Relaxed structures: C2/m CuNbO3(021) on P4/nmm BaHCl(101)

1 cell of CuNbO3(021) on 2 of BaHCl(101), with [1-12] along [010]; the film is strained by +2.4% and −4.0% in the plane and −0.8% along its normal. The learned potential PET-MAD placed the film on the substrate, for up to three pairs of terminations. DFT then relaxed up to 6 Å on each side of the interface, with the rest of the substrate held and the rest of the film rigid, and the same atoms of each slab alone.

The interface (20 Ba, 20 Cl, 28 Cu, 20 H, 28 Nb and 84 O atoms), relaxed in r2SCAN+rVV10:
200
Lattice="-8.7381 0 0 -4.369 -8.4113 0 0 0 56" pbc="T T F"
Cl -10.915 -5.119 6.558
Cl -6.546 -5.119 6.558
H -6.551 -1.73 6.977
H -2.182 -1.73 6.977
Ba -8.732 -3.142 7.689
Ba -4.363 -3.142 7.689
Ba -10.92 -7.777 8.15
Ba -6.551 -7.777 8.15
H -8.737 -0.644 8.782
H -4.368 -0.644 8.782
Cl -8.737 -5.833 9.522
Cl -4.368 -5.833 9.522
Cl -6.552 -2.775 10.144
Cl -2.183 -2.775 10.144
H -10.923 -7.958 10.76
H -6.554 -7.958 10.76
Ba -8.736 -0.818 11.519
Ba -4.367 -0.818 11.519
Ba -10.923 -5.529 11.847
Ba -6.554 -5.529 11.847
H -8.738 -6.808 12.624
H -4.369 -6.808 12.624
Cl -8.738 -3.543 13.196
Cl -4.369 -3.543 13.196
Cl -6.554 -0.527 13.919
Cl -2.184 -0.527 13.919
H -10.923 -5.673 14.491
H -6.554 -5.673 14.491
Ba -8.738 -6.953 15.269
Ba -4.369 -6.953 15.269
Ba -6.554 -3.26 15.58
Ba -2.184 -3.26 15.58
H -8.738 -4.539 16.358
H -4.369 -4.539 16.358
Cl -8.738 -1.274 16.93
Cl -4.369 -1.274 16.93
Cl -10.923 -6.669 17.653
Cl -6.554 -6.669 17.653
H -6.554 -3.404 18.225
H -2.184 -3.404 18.225
Ba -8.738 -4.683 19.002
Ba -4.369 -4.683 19.002
Ba -2.232 -1.03 19.323
Ba -6.555 -1.031 19.368
H -8.777 -2.252 20.033
H -4.378 -2.219 20.12
Cl -8.911 -7.418 20.676
Cl -4.304 -7.498 20.779
Cl -6.524 -4.157 21.239
Cl -2.27 -4.299 21.312
H -2.252 -1.042 22.077
H -6.552 -1.139 22.262
Ba -8.827 -2.436 22.6
Ba -6.682 -6.876 22.663
Ba -4.352 -2.345 23.058
Ba -10.86 -7.213 23.523
Cl -8.769 -5.1 23.874
Cl -4.373 -5.341 24.01
O -8.823 -8.342 24.662
H -8.622 -0.674 24.691
O -6.285 -7.37 25.049
H -2.543 -1.362 25.229
O -5.28 -2.64 25.487
Cu -8.457 -1.809 25.688
Cu -2.245 -2.564 26.055
Nb -7.833 -8.032 26.157
O -11.8 -7.188 26.187
Nb -4.897 -6.881 26.279
O -7.799 -3.468 26.336
O -10.501 -4.203 26.718
O -8.387 -6.337 26.782
O -5.328 -5.194 26.848
Nb -5.935 -3.312 26.983
Cu -7.073 -0.256 27.199
O -5.909 -7.901 27.488
Nb -8.961 -4.62 27.544
O -4.053 -0.683 27.594
Cu -0.997 -1.168 27.933
O -6.506 -1.724 28.169
O -4.373 -3.245 28.288
O -9.186 -2.761 28.632
O -7.149 -4.214 28.673
O -9.586 -5.439 29.184
Cu -3.88 -4.814 29.181
Nb -4.477 -1.555 29.331
Cu -6.55 -5.684 29.565
O -12.024 -6.46 29.835
Nb -7.677 -2.471 29.827
O -9.612 -8.232 29.938
O -2.914 -1.635 30.214
O -6.131 -7.252 30.351
O -8.209 -0.746 30.364
Nb -10.123 -6.569 30.578
O -5.779 -2.507 30.563
Cu -2.518 -3.262 30.929
Nb -4.521 -7.429 31.108
O -8.175 -3.599 31.221
Cu -5.159 -4.12 31.302
O -8.568 -6.324 31.768
O -10.652 -4.774 31.783
O -11.252 -7.234 32.173
O -4.598 -5.683 32.194
Cu -8.001 -7.883 32.655
O -0.613 -0.002 32.737
Nb -8.638 -4.577 32.852
Cu -6.285 -0.335 33.031
Nb -3.029 -5.49 33.386
O -3.016 -1.089 33.393
O -9.351 -2.866 33.53
O -7.064 -4.751 33.702
O -5.817 -1.907 33.807
O -3.523 -3.795 33.971
O -9.866 -5.572 34.105
Nb -1.114 -1.17 34.113
Cu -6.605 -6.327 34.47
Nb -4.239 -2.084 34.65
Cu -9.245 -7.186 34.844
O -3.524 -6.665 34.763
O -6.001 -7.84 35.324
O -8.286 -0.979 35.31
O -2.232 -1.889 35.714
O -4.315 -0.337 35.736
Cu -7.719 -2.538 36.197
O -4.7 -3.068 36.279
Nb -3.987 -7.643 36.394
Cu -10.372 -3.401 36.573
O -7.103 -4.155 36.935
Nb -2.747 -0.144 36.927
O -4.7 -5.931 37.072
O -11.151 -7.817 37.243
O -9.904 -4.972 37.349
O -7.61 -6.861 37.513
O -0.846 -0.227 37.646
Nb -5.201 -4.236 37.655
Cu -6.323 -0.982 38.012
Nb -8.326 -5.149 38.191
O -3.242 -1.319 38.304
Cu -8.963 -1.84 38.385
O -3.635 -4.044 38.851
O -5.718 -2.494 38.866
O -6.319 -4.954 39.256
O -8.402 -3.403 39.278
Cu -3.068 -5.603 39.738
O -8.787 -6.133 39.82
Nb -3.705 -2.297 39.935
Cu -5.721 -6.466 40.114
O -11.19 -7.221 40.476
Nb -6.834 -3.21 40.469
O -4.418 -0.586 40.613
O -2.131 -2.471 40.785
O -5.253 -8.038 40.89
O -7.328 -1.515 41.054
Nb -9.288 -7.301 41.197
O -4.933 -3.292 41.188
Cu -10.41 -4.048 41.553
Nb -12.413 -8.215 41.733
O -7.329 -4.385 41.846
Cu -4.312 -4.906 41.927
O -7.721 -7.11 42.393
O -9.806 -5.56 42.407
O -10.406 -8.02 42.797
O -3.751 -6.468 42.819
Cu -2.786 -0.258 43.28
O -8.505 -0.788 43.362
Nb -7.792 -5.362 43.477
Cu -5.439 -1.121 43.656
Nb -10.921 -6.276 44.011
O -2.17 -1.875 44.018
O -8.505 -3.651 44.155
O -6.199 -5.584 44.278
O -5.032 -2.749 44.35
O -2.644 -4.55 44.48
O -9.002 -6.376 44.704
Nb -8.985 -1.93 44.788
Cu -5.697 -7.146 45.051
Nb -3.42 -2.784 45.166
Cu -8.454 -8.005 45.438
O -11.434 -7.337 45.529
O -7.448 -1.704 45.926
O -0.755 -0.18 45.999
O -1.452 -2.628 46.331
O -3.573 -1.156 46.318
Cu -6.993 -3.37 46.621
O -3.751 -4.022 46.702
Cu -9.882 -4.336 46.938
Nb -12.017 -8.383 47.129
O -6.529 -5.167 47.057
O -9.64 -6.059 47.496
Nb -2.078 -1.021 47.74
Nb -4.735 -5.041 47.832
O -6.228 -0.62 48.039
O -3.934 -6.744 48.063
Nb -7.97 -5.95 48.182
O -8.903 -1.177 48.292
O -7.108 -7.651 48.396
Cu -5.586 -2.263 48.635
Cu -8.386 -2.957 48.823
O -2.798 -2.101 48.868
O -5.039 -3.966 49.23
O -8.057 -4.697 49.49

The strained slab of C2/m CuNbO3(021) alone (28 Cu, 28 Nb and 84 O atoms), relaxed in r2SCAN+rVV10:
140
Lattice="-8.7381 0 0 -4.369 -8.4113 0 0 0 38.4" pbc="T T F"
O -7.3 -7.701 7.023
O -10.431 -8.348 7.215
O -5.025 -2.689 7.535
O -0.094 -0.175 7.545
Cu -3.25 -2.982 7.866
Cu -9.636 -1.84 7.879
Nb -8.945 -7.91 8.032
Nb -5.741 -7.326 8.058
O -7.707 -3.767 8.116
O -5.367 -5.468 8.245
O -10.331 -3.545 8.296
O -9.169 -6.17 8.642
Cu -7.318 -0.829 8.56
Nb -5.924 -3.65 8.774
Nb -9.058 -4.385 9.419
O -4.243 -0.688 9.445
O -6.225 -7.753 9.722
O -6.612 -1.889 9.976
O -4.511 -3.397 10.197
Cu -1.569 -1.103 10.32
O -7.278 -4.32 10.509
O -9.323 -2.721 10.573
O -9.743 -5.373 11.031
Cu -4.004 -4.92 11.074
Nb -4.655 -1.571 11.126
Cu -6.692 -5.774 11.455
O -12.087 -6.524 11.69
Nb -7.728 -2.447 11.67
O -9.668 -8.232 11.806
O -3 -1.71 11.889
O -8.274 -0.759 12.243
O -6.263 -7.285 12.363
Nb -10.171 -6.535 12.422
O -5.841 -2.496 12.425
Cu -2.58 -3.251 12.79
Nb -4.583 -7.419 12.97
O -8.237 -3.589 13.083
Cu -5.22 -4.11 13.164
O -8.63 -6.314 13.63
O -10.714 -4.764 13.644
O -11.314 -7.224 14.035
O -4.659 -5.672 14.056
Cu -8.063 -7.873 14.517
O -5.044 -8.403 14.599
Nb -8.7 -4.566 14.714
Cu -6.347 -0.324 14.893
Nb -3.091 -5.48 15.248
O -3.078 -1.079 15.255
O -9.413 -2.855 15.392
O -7.125 -4.741 15.563
O -5.879 -1.896 15.669
O -3.585 -3.784 15.833
O -9.928 -5.562 15.966
Nb -1.176 -1.159 15.975
Cu -6.667 -6.317 16.332
Nb -4.301 -2.073 16.511
O -3.586 -6.654 16.624
Cu -9.307 -7.175 16.706
O -6.062 -7.829 17.186
O -8.348 -0.968 17.172
O -2.294 -1.878 17.576
O -4.377 -0.327 17.598
O -4.762 -3.057 18.141
Cu -7.781 -2.527 18.058
Nb -4.049 -7.632 18.255
Cu -10.434 -3.39 18.435
O -7.165 -4.144 18.797
Nb -2.809 -0.134 18.789
O -4.762 -5.921 18.933
O -11.213 -7.806 19.105
O -9.966 -4.962 19.21
O -7.672 -6.85 19.375
Nb -5.263 -4.225 19.517
O -0.908 -0.216 19.508
Cu -6.385 -0.971 19.873
Nb -8.388 -5.139 20.053
Cu -9.025 -1.83 20.247
O -3.304 -1.309 20.166
O -3.696 -4.034 20.713
O -5.78 -2.484 20.727
O -6.381 -4.944 21.118
O -8.464 -3.392 21.139
Cu -3.13 -5.593 21.6
O -8.849 -6.123 21.682
Nb -3.767 -2.286 21.797
Cu -5.783 -6.456 21.976
O -11.252 -7.21 22.338
Nb -6.896 -3.2 22.331
O -4.48 -0.575 22.475
O -2.192 -2.461 22.646
O -5.315 -8.027 22.752
O -7.39 -1.504 22.916
O -4.994 -3.282 23.049
Nb -9.35 -7.291 23.058
Cu -10.472 -4.037 23.415
Nb -12.475 -8.204 23.594
O -7.391 -4.374 23.707
Cu -4.374 -4.895 23.788
O -7.783 -7.099 24.255
O -9.867 -5.549 24.269
O -10.468 -8.009 24.659
O -3.813 -6.458 24.681
Cu -2.847 -0.247 25.141
O -8.567 -0.777 25.224
Nb -7.854 -5.352 25.338
Cu -5.501 -1.11 25.518
Nb -10.982 -6.265 25.872
O -2.232 -1.864 25.88
O -8.567 -3.641 26.017
O -6.261 -5.574 26.14
O -5.094 -2.739 26.212
O -2.706 -4.539 26.342
O -9.064 -6.365 26.566
Nb -9.047 -1.92 26.65
Cu -5.759 -7.135 26.913
Nb -3.482 -2.774 27.028
Cu -8.516 -7.994 27.3
O -11.496 -7.327 27.391
O -7.51 -1.693 27.788
O -0.817 -0.17 27.861
O -1.513 -2.617 28.193
O -3.635 -1.145 28.18
Cu -7.055 -3.359 28.483
O -3.812 -4.012 28.564
Cu -9.943 -4.326 28.799
O -6.59 -5.156 28.919
Nb -12.078 -8.373 28.99
O -9.702 -6.048 29.357
Nb -2.139 -1.011 29.601
Nb -4.796 -5.03 29.694
O -3.996 -6.733 29.925
O -6.29 -0.61 29.901
Nb -8.032 -5.939 30.044
O -8.965 -1.167 30.153
O -7.17 -7.64 30.258
Cu -5.648 -2.252 30.497
Cu -8.448 -2.946 30.685
O -2.86 -2.09 30.729
O -5.101 -3.955 31.092
O -8.119 -4.686 31.352
